Relaxed structures: amorphous Hf73Zr27 oxynitride with 39% N

A learned potential made each cell by melting and quenching, and DFT then relaxed it at 0 K.

A cell of the glass, with its volume free (Hf27N24O38Zr10), relaxed in r2SCAN+rVV10:
99
Lattice="10.9037 0 0 0 10.9037 0 0 0 10.9037" pbc="T T T"
Hf 10.756 4.521 0.13
O 7.711 1.985 0.174
Hf 2.392 6.687 0.168
O 5.099 10.379 0.385
O 7.225 7.435 0.477
Hf 0.814 9.804 0.544
Hf 4.334 3.747 0.685
N 6.462 4.624 0.834
N 4.188 7.698 0.793
N 2.687 2.509 1.069
Zr 8.971 0.357 1.266
O 9.605 5.79 1.3
O 1.405 5.285 1.429
Hf 6.282 9.109 1.433
Zr 3.818 0.747 1.489
O 10.817 3.341 1.789
O 1.447 7.842 1.759
Hf 7.076 2.925 1.992
O 2.365 10.162 2.02
Zr 7.837 6.101 2.242
N 5.43 1.86 2.289
N 7.746 10.009 2.5
N 10.575 10.293 2.458
O 8.721 1.866 2.566
O 3.651 4.643 2.574
Hf 1.859 3.501 2.668
Zr 0.2 6.498 2.718
O 4.795 9.556 2.908
O 6.71 7.577 3.049
Hf 3.031 8.319 3.014
N 7.916 4.395 3.402
O 9.397 7.34 3.388
O 3.112 1.296 3.475
Zr 1.278 0.229 3.686
Hf 9.762 3.173 3.731
Hf 9.211 9.341 3.663
O 0.7 2.242 3.948
O 0.037 4.91 4.048
O 1.771 6.78 4.11
O 4.4 7.148 4.074
O 5.373 3.616 4.281
Zr 4.978 1.539 4.404
Hf 5.801 8.715 4.5
O 2.254 9.443 4.467
Hf 4.13 5.186 4.581
O 2.475 3.978 4.846
O 6.23 10.803 4.884
N 8.641 2.46 5.279
Hf 7.167 3.854 5.384
N 9.235 10.235 5.48
N 1.114 0.426 5.741
Hf 1.24 5.569 5.71
O 4.347 9.027 5.913
Hf 7.84 0.749 6.071
O 3.709 1.13 6.07
O 6.097 2.184 6.171
O 5.544 5.265 6.246
O 6.774 8.071 6.221
Zr 1.805 2.316 6.429
Zr 2.706 10.137 6.477
N 8.331 5.086 6.588
O 3.046 5.78 6.597
O 0.425 3.931 6.783
Hf 10.554 10.523 7.046
O 0.196 6.578 7.121
Zr 7.01 6.352 7.395
O 1.212 9.143 7.403
Hf 5.572 9.259 7.517
N 3.378 3.002 7.842
N 6.673 10.883 7.768
N 9.196 1.024 7.87
Hf 4.993 1.533 7.874
Zr 9.864 5.054 7.86
Hf 4.105 4.861 8.101
N 1.193 1.244 8.167
N 4.007 10.488 8.243
O 9.65 9.09 8.324
O 6.807 2.38 8.581
O 8.653 6.644 8.762
Hf 0.405 7.868 8.832
N 6.089 5.193 8.882
N 5.471 8.021 9.092
Hf 10.535 1.892 9.235
Hf 7.747 0.702 9.254
N 9.333 3.859 9.561
Hf 2.588 1.975 9.754
O 0.666 5.996 9.782
Hf 7.258 3.792 9.857
O 1.026 3.226 10.017
Hf 8.608 8.34 9.959
N 2.017 8.422 9.99
Hf 3.839 9.381 10.03
N 4.635 2.323 10.109
N 3.7 5.284 10.187
Hf 5.496 6.526 10.521
O 2.569 0.097 10.611
N 10.453 0.473 10.692
O 7.73 10.073 10.693
N 10.337 8.373 10.781

A cell of the glass, with its volume free (Hf27N24O38Zr10), relaxed in r2SCAN+rVV10:
99
Lattice="10.7317 0 0 0 10.7317 0 0 0 10.7317" pbc="T T T"
O 1.286 6.159 0.037
N 1.019 0.785 0.06
O 9.478 7.118 0.094
N 9.31 4.137 0.24
Hf 4.172 7.88 0.234
O 6.775 7.251 0.269
O 9.773 9.539 0.341
O 3.534 3.789 0.439
N 6.136 1.93 0.68
O 7.103 10.079 0.736
N 9.077 1.72 0.819
Hf 0.583 7.889 0.915
Hf 8.174 8.411 1.318
Hf 2.731 10.457 1.371
O 0.819 3.755 1.46
Hf 10.483 0.326 1.674
Hf 2.354 5.084 1.657
Zr 6.281 5.696 1.746
N 4.274 6.332 1.717
Hf 7.371 0.913 2.037
Zr 4.506 2.6 1.974
Zr 9.641 3.464 2.347
N 4.167 9.21 2.266
N 1.054 9.585 2.276
O 8.115 4.882 2.489
O 9.858 7.802 2.543
N 3.099 1.2 2.742
N 1.7 6.84 2.768
N 7.171 7.402 2.92
O 8.87 10.408 2.931
O 5.717 3.964 2.976
O 2.984 3.84 3.099
N 0.16 1.78 3.161
N 5.757 1.235 3.285
Hf 3.609 7.476 3.343
O 8.262 2.252 3.631
Zr 8.921 6.319 3.662
Hf 0.797 8.414 3.93
O 10.274 4.722 3.951
Zr 4.363 10.646 3.953
Hf 1.911 2.356 4.149
Hf 9.752 0.799 4.637
Hf 6.433 2.813 4.569
Zr 6.561 7.66 4.947
N 2.615 8.918 4.873
N 4.587 6.648 4.991
O 10.402 7.192 5.245
O 10.632 9.743 5.304
O 3.227 0.946 5.412
N 7.852 6.153 5.376
O 5.464 9.463 5.352
O 4.659 3.265 5.637
N 1.864 4.097 5.606
Hf 0.248 5.279 5.746
O 8.125 8.943 5.736
N 0.653 1.529 5.767
O 6.033 1.243 5.886
O 8.536 0.907 6.239
O 7.413 3.561 6.192
Hf 3.721 4.959 6.184
Zr 1.632 10.448 6.275
Zr 4.032 8.168 6.583
Hf 6.971 10.34 6.713
O 10.075 3.941 6.806
O 2.755 6.641 7.038
Hf 4.436 1.713 7.079
Zr 7.194 5.415 7.132
Hf 9.683 8.391 7.123
N 6.006 7.645 7.248
Zr 1.175 2.865 7.418
Hf 8.657 2.506 7.5
O 5.316 5.007 7.63
O 2.899 9.438 7.643
O 5.295 0.014 7.889
O 2.463 1.221 7.867
O 0.173 6.575 7.878
N 2.903 4.111 8.087
N 0.213 9.793 8.105
O 8.402 6.744 8.274
N 8.184 9.456 8.357
N 10.329 1.903 8.619
O 8.134 4.227 8.658
Hf 1.987 5.887 8.785
O 5.119 2.415 8.859
N 7.663 1.363 8.974
Hf 6.898 8.026 8.991
O 0.6 4.309 9.153
Hf 2.004 10.373 9.268
Hf 9.457 0.077 9.379
Hf 4.563 4.262 9.447
Hf 9.646 5.57 9.539
O 3.824 6.316 9.66
O 5.321 9.061 9.819
Hf 5.731 0.444 9.899
O 3.75 0.438 10.436
Hf 7.628 3.001 10.37
Hf 0.167 2.762 10.463
N 2.309 8.763 10.628
O 6.242 4.606 10.68

A cell of the glass, with its volume free (Hf27N24O38Zr10), relaxed in r2SCAN+rVV10:
99
Lattice="10.8592 0 0 0 10.8592 0 0 0 10.8592" pbc="T T T"
Hf 5.479 10.695 0.236
Hf 9.472 3.069 0.413
O 10.652 7.398 0.394
N 5.253 5.063 0.688
O 9.591 9.829 0.929
N 2.486 7.219 1.099
N 7.713 3.815 1.19
Hf 1.04 5.721 1.416
O 1.803 9.702 1.445
O 5.286 1.875 1.454
O 10.159 1.517 1.608
N 10.461 4.187 1.814
Hf 9.1 7.941 1.805
N 2.16 1.496 1.851
O 4.912 7.49 1.871
Zr 5.885 3.778 2.074
O 4.47 10.34 2.076
Hf 0.216 10.673 2.234
Hf 3.351 8.634 2.393
O 7.363 9.077 2.392
N 2.163 4.507 2.64
N 7.911 6.518 2.723
O 10.619 6.602 2.739
Hf 3.968 1.307 2.877
Zr 0.8 2.82 2.876
Zr 9.096 4.982 3.204
Hf 6.139 7.142 3.41
N 10.332 9.081 3.381
O 5.02 5.394 3.6
O 7.367 3.742 3.928
Hf 6.932 10.104 3.985
O 8.617 0.605 4.062
O 0.6 0.695 4.1
O 5.987 0.992 4.141
O 4.457 3.011 4.084
O 2.396 8.445 4.171
O 10.005 3.203 4.33
Zr 3.058 4.662 4.391
N 5.286 8.828 4.352
Hf 0.474 7.443 4.509
O 3.383 0.54 4.824
O 1.684 3.139 4.871
Hf 9.979 10.254 5.046
Hf 8.281 2.314 5.086
N 9.803 5.967 5.109
Hf 5.977 4.551 5.279
O 1.681 5.903 5.461
N 6.797 6.399 5.534
O 8.065 9.347 5.546
Hf 3.76 9.375 5.537
Hf 5.149 1.393 5.962
Zr 0.029 4.39 5.993
Hf 1.759 1.375 6.065
N 10.663 8.511 6.105
Hf 8.61 7.317 6.178
N 4.363 5.106 6.472
O 0.011 0.435 6.588
O 9.024 3.608 6.644
N 6.224 3.048 6.651
N 7.885 1.146 6.771
O 3.554 2.24 6.901
N 3.683 7.918 6.928
N 5.2 10.469 6.979
Hf 5.413 6.845 7.121
O 2.342 10.363 7.146
O 0.918 2.822 7.273
O 6.863 8.283 7.57
Hf 7.258 10.299 7.566
O 0.434 5.332 7.805
Zr 2.165 6.705 7.809
Hf 0.428 9.695 7.812
O 8.775 6.655 7.965
Zr 7.9 2.823 8.117
Zr 4.477 3.713 8.099
O 9.287 9.787 8.283
Zr 3.904 9.576 8.647
O 0.468 7.793 8.748
O 2.99 5.145 8.789
Hf 1.347 3.79 9.015
N 5.736 6.371 9.119
O 6.271 3.526 9.19
N 2.871 7.926 9.386
O 2.999 2.731 9.484
Zr 9.917 6.295 9.532
O 8.939 4.361 9.593
Hf 6.939 8.084 9.631
O 8.787 1.761 9.728
N 7.189 10.332 9.732
N 0.742 10.495 9.799
N 3.881 0.24 10.009
Hf 9.305 10.747 10.051
O 0.524 2.51 10.286
O 0.726 5.219 10.342
Hf 6.983 5.069 10.433
N 5.18 8.741 10.472
Hf 2.113 1.195 10.601
Hf 1.343 8.518 10.638
N 8.185 6.929 10.739
Hf 4.282 6.829 10.82

A cell of the glass, with its volume free (Hf27N24O38Zr10), relaxed in r2SCAN+rVV10:
99
Lattice="10.7157 0 0 0 10.7157 0 0 0 10.7157" pbc="T T T"
Zr 7.193 0.03 0.025
O 6.361 2.063 0.162
Hf 9.155 2.727 0.317
Hf 1.654 8.16 0.257
N 2.248 4.21 0.449
O 10.571 9.437 0.482
N 5.153 10.256 0.706
N 3.378 7.054 0.838
Hf 5.355 8.064 0.793
Zr 6.539 4.791 1.049
O 7.389 8.913 1.085
N 8.582 0.974 1.413
Hf 1.943 2.293 1.362
O 10.489 4.15 1.365
O 8.793 6.113 1.419
O 0.633 6.834 1.415
Hf 5.001 1.495 1.652
N 5.069 3.624 1.968
N 7.987 3.581 2.044
Hf 1.905 5.364 2.139
Hf 9.996 10.424 2.139
O 6.162 6.579 2.18
O 0.975 0.622 2.472
Hf 7.992 7.648 2.507
O 3.305 1.262 2.669
O 6.212 0.569 3.004
O 1.817 3.48 3.1
Hf 9.428 4.712 3.095
Hf 7.789 1.987 3.292
O 3.678 9.073 3.308
N 9.65 8.793 3.352
O 3.429 5.722 3.509
Hf 2.353 10.615 3.842
Hf 4.909 4.167 3.881
N 0.565 5.67 3.884
O 9.282 0.728 4.075
O 8.596 6.301 4.102
N 7.021 8.559 4.146
Zr 5.435 9.818 4.442
N 6.209 2.676 4.594
N 9.094 3.267 4.588
Hf 3.301 7.439 4.558
Hf 10.538 7.419 4.654
O 1.574 8.533 4.87
O 6.12 5.276 5.033
Hf 8.443 9.852 4.978
Zr 1.748 4.311 5.066
O 1.084 0.657 5.284
N 3.713 0.278 5.356
N 3.681 3.51 5.474
N 4.926 7.943 5.583
Zr 7.064 6.983 5.665
N 6.653 0.151 5.841
Hf 7.492 3.723 5.917
O 9.006 8.105 5.906
Zr 5.007 1.786 6.048
Hf 10.224 1.789 6.01
O 2.614 6.058 6.057
N 0.598 3.619 6.649
O 0.173 6.803 6.741
O 9.316 10.584 6.683
N 8.245 5.39 6.88
Hf 2.307 0.175 6.96
O 8.518 2.366 7.051
Zr 4.271 4.83 7.054
N 5.796 3.282 7.413
O 5.83 6.137 7.435
Hf 10.111 5.137 7.532
O 7.095 8.201 7.522
Hf 1.835 7.564 7.74
Hf 4.999 8.057 7.684
N 3.156 9.185 7.708
Zr 7.653 0.627 7.75
N 0.68 1.191 7.922
Zr 9.193 8.302 7.977
O 3.521 1.352 8.065
O 3.631 6.581 8.264
O 0.382 9.063 8.286
O 3.142 3.947 8.522
N 5.925 0.552 8.856
Hf 1.352 2.858 8.888
Hf 7.272 5.704 8.883
N 9.185 6.587 9.105
O 8.535 9.81 9.19
Zr 5.066 2.56 9.268
O 10.55 4.169 9.309
Hf 10.568 0.108 9.534
O 8.78 1.411 9.498
N 1.367 6.706 9.562
O 4.931 8.594 9.606
Hf 4.013 10.43 9.659
O 5.235 4.552 9.984
O 7.991 4.271 10.13
Hf 3.328 5.55 10.101
O 2.15 9.999 10.264
O 6.434 6.699 10.374
N 0.499 1.82 10.619
O 3.581 1.744 10.706
Hf 10.266 5.778 10.689

A cell of the glass, with its volume free (Hf26N24O36Zr10), relaxed in r2SCAN+rVV10:
96
Lattice="10.7371 0 0 0 10.7371 0 0 0 10.7371" pbc="T T T"
N 4.719 7.675 0.036
O 7.894 0.942 0.185
O 7.557 9.104 0.203
Hf 3.27 3.582 0.378
Zr 8.25 4.689 0.368
O 0.847 7.093 0.393
O 0.003 10.028 0.515
O 2.146 1.725 0.67
Hf 6.111 2.133 0.693
Hf 5.513 9.556 0.709
Hf 2.704 8.041 0.848
O 3.401 10.082 0.845
Hf 0.373 3.094 1.234
Hf 5.127 5.849 1.209
N 7.282 6.268 1.212
Hf 8.924 10.265 1.26
O 10.031 4.827 1.467
N 7.666 3.198 1.621
N 4.817 3.522 1.731
N 5.59 0.657 1.947
N 3.334 6.377 1.973
Zr 10.236 6.814 1.978
Zr 1.753 0.271 2.183
N 10.545 1.441 2.167
O 1.981 3.848 2.253
O 8.945 8.34 2.308
O 2.132 8.97 2.594
O 8.31 0.084 3.088
Hf 7.289 7.201 3.149
N 5.893 8.802 3.114
Hf 7.538 3.89 3.412
O 6.11 5.373 3.403
O 2.956 1.116 3.495
Hf 4.317 2.566 3.468
Hf 2.425 5.354 3.534
N 0.775 6.937 3.455
Hf 6.424 0.075 3.671
O 8.867 5.95 3.664
O 0.473 10.372 3.834
Hf 9.859 1.112 4.04
N 6.263 2.292 4.349
Hf 1.267 8.743 4.505
N 8.967 2.992 4.654
N 3.724 4.071 4.661
Zr 4.882 8.403 4.971
N 0.97 4.927 5.089
Hf 10.268 6.477 5.143
O 3.641 6.6 5.078
O 6.368 7.037 5.205
O 9.827 8.446 5.295
O 3.006 9.249 5.33
O 0.501 1.732 5.429
Hf 5.213 5.244 5.466
O 5.653 10.255 5.525
O 8.521 0.415 5.692
Hf 10.499 3.543 5.942
Hf 7.504 2.185 6.001
O 9.139 5.381 6.328
O 1.254 7.315 6.298
O 6.677 4.062 6.648
Zr 2.315 5.299 6.712
Hf 1.872 1.032 6.847
Hf 9.292 9.609 6.876
N 0.818 10.007 6.962
O 1.777 3.183 7.087
N 4.338 5.1 7.362
O 4.63 8.341 7.384
Zr 2.503 8.704 7.394
O 3.579 0.15 7.575
O 6.677 1.418 7.741
N 9.312 3.043 7.65
Hf 5.724 10.209 7.706
N 7.458 9.088 7.76
Hf 8.128 4.871 7.924
O 0.556 5.104 7.921
O 2.542 6.75 8.42
O 9.41 0.263 8.462
O 6.714 6.373 8.541
Zr 5.267 3.655 8.627
N 9.966 8.313 8.674
N 1.391 1.253 8.836
Hf 0.543 3.176 8.825
Hf 4.646 6.71 8.85
Zr 8.343 1.796 9.132
Zr 0.476 6.761 9.147
Hf 0.389 10.127 9.25
Zr 7.976 7.919 9.3
N 7.163 3.619 9.539
O 9.198 5.868 9.463
N 2.165 9.125 9.459
N 5.295 10.472 9.685
Hf 3.305 0.454 9.791
N 4.376 2.309 9.888
N 4.528 5.005 10.1
O 9.88 2.798 10.294
O 1.438 4.148 10.313

A cell of the glass, with its volume free (Hf27N24O38Zr10), relaxed in r2SCAN+rVV10:
99
Lattice="10.8866 0 0 0 10.8866 0 0 0 10.8866" pbc="T T T"
O 4.109 9.121 0.051
N 8.547 1.872 0.213
O 5.564 2.071 0.182
Hf 1.897 0.58 0.326
O 10.643 4.561 0.63
N 1.355 9.504 0.573
O 2.277 6.91 0.746
N 9.044 9.667 0.978
N 6.364 10.238 0.961
N 5.401 5.215 1.1
N 7.625 7.136 1.109
O 3.717 0.543 1.187
Hf 1.642 5.018 1.224
Hf 4.397 3.427 1.259
N 0.609 1.694 1.448
O 10.442 7.195 1.383
Hf 8.005 0.423 1.632
Hf 1.256 8.111 2.125
Zr 4.342 9.464 2.06
N 2.449 3.608 2.405
Hf 6.35 6.366 2.604
Hf 8.996 8.351 2.584
O 7.074 1.356 3.138
N 5.073 3.305 3.194
O 1.936 6.283 3.236
N 5.015 7.827 3.174
N 2.648 9.072 3.376
Hf 0.959 2.15 3.452
N 8.96 10.358 3.613
O 9.82 5.524 3.7
O 10.76 8.297 3.676
O 4.784 10.673 3.768
N 7.579 8.025 4.122
O 0.804 0.267 4.215
O 2.979 1.646 4.195
O 9.843 2.533 4.16
Zr 3.374 3.841 4.189
Hf 5.494 1.688 4.324
N 7.131 5.461 4.341
Hf 3.385 7.412 4.533
Zr 8.415 1.051 4.765
Hf 8.807 4.235 4.848
Hf 0.593 5.666 4.75
Zr 6.08 9.334 4.794
Hf 2.72 10.642 4.833
N 1.393 3.728 4.91
O 4.189 5.555 4.982
O 7.25 2.914 5.235
Hf 10.436 9.686 5.168
N 6.527 0.337 5.714
Zr 5.963 4.689 5.819
O 4.351 8.686 5.803
O 1.675 6.913 5.908
Hf 7.864 7.1 5.908
O 4.716 2.917 5.956
O 1.414 9.693 6.171
O 9.792 7.858 6.255
N 9.231 0.039 6.448
N 10.392 4.707 6.356
O 3.45 0.549 6.7
O 7.914 5.089 6.683
O 5.902 6.569 6.715
O 6.954 8.811 6.755
Hf 0.973 3.247 6.851
O 0.796 1.288 7.017
Hf 7.263 10.689 7.55
O 2.734 3.45 7.733
Hf 0.403 7.183 7.669
Hf 4.3 2.071 7.764
Hf 5.257 8.06 7.983
Hf 1.974 10.537 7.979
O 8.261 2.361 8.099
Zr 9.907 1.088 8.155
Hf 9.219 4.495 8.153
O 3.494 9.119 8.348
O 5.936 1.192 8.617
O 2.019 6.411 8.644
O 10.671 3.096 8.707
N 0.877 8.844 8.784
N 5.314 4.013 8.915
N 10.236 5.986 8.937
Zr 3.345 4.898 9.056
O 6.083 9.684 9.07
O 8.726 10.494 9.076
O 6.8 7.334 9.226
O 3.233 0.861 9.359
O 4.389 6.727 9.363
N 0.431 0.611 9.666
Zr 7.087 2.718 9.789
O 9.214 8.035 9.878
Zr 2.571 8.065 9.926
N 8.009 4.639 9.976
Hf 6.154 5.646 10.127
Hf 10.424 9.627 10.292
Hf 5.041 0.142 10.415
Hf 7.455 8.779 10.599
N 2.783 4.076 10.746
Hf 9.374 6.188 10.801
Zr 10.404 2.597 10.885
